Relaxed structures from a DFT study of the aqueous equilibrium [Pt(H2O)4]²⁺ + CH2N5⁻ ⇌ [Pt(CH3N5)(OH)(H2O)2]⁺ + H2O; ligand, in any protonation state: 5-aminotetrazolate

They can include metastable forms and fragments. Learned potentials proposed many of the starting structures.

A dissolved species (1 C, 8 H, 5 N, 3 O and 1 Pt atoms, charge +1, singlet), relaxed in B3LYP-D4 in a continuum of water:
18
pbc="F F F"
Pt 1.13 -0.414 0.233
N -1.771 -0.219 -1.669
C -1.707 0.436 -0.521
N -0.658 0.463 0.328
N -1.001 1.233 1.388
N -2.184 1.679 1.246
N -2.648 1.203 0.07
H -0.908 -0.716 -1.951
H -2.595 -0.158 -2.26
O 1.539 0.339 2.153
O 0.798 -1.165 -1.583
O 2.989 -1.347 0.191
H 1.345 -0.649 -2.198
H 3.083 -1.894 -0.611
H 0.766 0.854 2.466
H -3.588 1.431 -0.26
H 1.679 -0.365 2.812
H 3.73 -0.713 0.167

A dissolved species (1 C, 8 H, 5 N, 3 O and 1 Pt atoms, charge +1, singlet), relaxed in B3LYP-D4 in a continuum of water:
18
pbc="F F F"
Pt -0.227 1.017 0.328
N 0.9 -2.252 0.365
C 0.365 -1.751 -0.837
N -0.107 -0.497 -0.952
N -0.536 -0.359 -2.212
N -0.329 -1.483 -2.833
N 0.232 -2.374 -2.003
H 1.851 -2.607 0.223
H 0.336 -3.031 0.72
O 0.679 -0.06 1.802
O -1.136 2.098 -1.167
O -0.361 2.662 1.597
H 0.088 -0.171 2.569
H 0.843 -1.001 1.409
H -1.138 1.525 -1.972
H -0.643 2.906 -1.401
H 0.367 2.705 2.243
H -1.183 2.67 2.122

A dissolved species (1 C, 8 H, 5 N, 3 O and 1 Pt atoms, charge +1, singlet), relaxed in B3LYP-D4 in a continuum of water:
18
pbc="F F F"
Pt 0.148 1.165 -0.342
N 1.087 -2.18 -0.257
C -0.038 -1.809 0.334
N -0.535 -0.556 0.4
N -1.707 -0.609 1.078
N -1.959 -1.804 1.432
N -0.941 -2.573 0.987
H 1.651 -1.416 -0.67
H 1.39 -3.148 -0.239
O 0.846 2.983 -1.076
O -1.665 2.064 0.232
O 1.851 0.352 -0.984
H 0.262 3.363 -1.757
H -1.533 2.843 0.802
H 2.537 0.617 -0.35
H -0.923 -3.58 1.155
H 1.712 2.864 -1.509
H -2.182 1.424 0.764

A dissolved species (1 C, 8 H, 5 N, 3 O and 1 Pt atoms, charge +1, singlet), relaxed in B3LYP-D4 in a continuum of water:
18
pbc="F F F"
Pt -0.351 -1.013 -0.198
N 1.097 1.686 1.405
C 0.47 1.913 0.165
N -0.112 0.928 -0.543
N -0.6 1.488 -1.656
N -0.328 2.76 -1.619
N 0.339 3.059 -0.495
H 2.108 1.848 1.338
H 0.736 2.324 2.121
O -1.237 -1.149 -2.048
O 0.523 -0.871 1.639
O -0.669 -3.049 0.098
H -1.286 -0.232 -2.409
H -2.154 -1.478 -2
H 0.835 0.108 1.732
H 1.319 -1.431 1.694
H -0.74 -3.295 1.039
H 0.052 -3.595 -0.265

A dissolved species with 12 outer waters (1 C, 32 H, 5 N, 15 O and 1 Pt atoms, charge +1, singlet), relaxed in B3LYP-D4 in a continuum of water:
54
pbc="F F F"
Pt 0.741 0.749 0.373
N 0.004 -2.213 -1.039
C -0.137 -2.128 0.294
N 0.136 -1.046 1.048
N -0.192 -1.355 2.322
N -0.66 -2.543 2.381
N -0.637 -3.048 1.136
H 0.764 -1.623 -1.405
H -0.199 -3.111 -1.487
O 1.322 2.566 -0.384
O -0.559 1.747 1.66
O 1.978 -0.199 -0.894
H 1.245 2.563 -1.389
H -0.412 2.747 1.659
H 2.037 0.352 -1.691
H -0.972 -4.031 0.912
H 2.279 2.739 -0.148
H -0.429 1.472 2.617
O 2.531 4.01 2.646
H 3.04 3.572 1.926
H 2.564 3.389 3.389
O 3.815 2.852 0.475
H 4.462 3.374 -0.023
H 4.124 1.904 0.437
O -1.427 -5.497 0.35
H -1.497 -5.27 -0.614
H -2.323 -5.746 0.624
O -0.054 4.313 1.822
H -0.552 4.728 2.542
H 0.883 4.259 2.146
O -3.6 -2.872 -2.412
H -4.286 -3.086 -1.762
H -3.252 -1.989 -2.139
O 0.972 2.526 -2.981
H 0.054 2.163 -3.098
H 1.557 1.902 -3.438
O -0.124 0.815 4.101
H -0.135 -0.088 3.706
H -0.896 0.85 4.687
O 4.318 0.213 0.342
H 3.481 -0.013 -0.157
H 5.048 -0.069 -0.229
O -1.439 -4.533 -2.179
H -2.249 -3.974 -2.31
H -1.383 -5.108 -2.956
O -2.327 -0.507 -1.72
H -1.499 -1.012 -1.584
H -2.555 -0.16 -0.819
O -1.592 1.69 -3.191
H -1.902 1.535 -4.096
H -1.858 0.883 -2.682
O -2.948 0.513 0.75
H -3.098 -0.197 1.393
H -2.164 0.994 1.091
